Relaxed structures from a DFT study of gaseous AlMe(SiH3); name: methyl(silyl)aluminium

They can include metastable forms and fragments. An ion may have rearranged or come apart. Learned potentials proposed many of the starting structures.

The neutral form of AlMe(SiH3) (1 Al, 1 C, 6 H and 1 Si atoms, doublet), relaxed in ωB97X-D3(BJ):
9
pbc="F F F"
Al -0.227 0.117 1.158
C -1.876 0.491 0.155
H -2.74 0.735 0.776
H -1.703 1.326 -0.535
H -2.133 -0.38 -0.461
Si 1.816 -0.479 -0.085
H 1.619 -0.672 -1.55
H 2.41 -1.733 0.454
H 2.835 0.595 0.088

The cation of AlMe(SiH3) (1 Al, 1 C, 6 H and 1 Si atoms, charge +1, singlet), relaxed in ωB97X-D3(BJ):
9
pbc="F F F"
Al -0.225 0.06 0.033
C -2.051 0.535 0.307
H -2.22 0.84 1.344
H -2.336 1.367 -0.345
H -2.708 -0.312 0.088
Si 2.112 -0.551 -0.316
H 2.323 -0.428 -1.772
H 2.221 -1.936 0.183
H 2.882 0.426 0.479

The anion of AlMe(SiH3) (1 Al, 1 C, 6 H and 1 Si atoms, charge -1, singlet), relaxed in ωB97X-D3(BJ):
9
pbc="F F F"
Al 1.075 -1.335 -0.22
C -0.422 -1.168 1.168
H -0.505 -2.047 1.818
H -1.395 -1.02 0.676
H -0.263 -0.288 1.81
Si 0.515 0.998 -1.155
H 0.611 2.119 -0.138
H -0.91 1.16 -1.646
H 1.294 1.582 -2.312
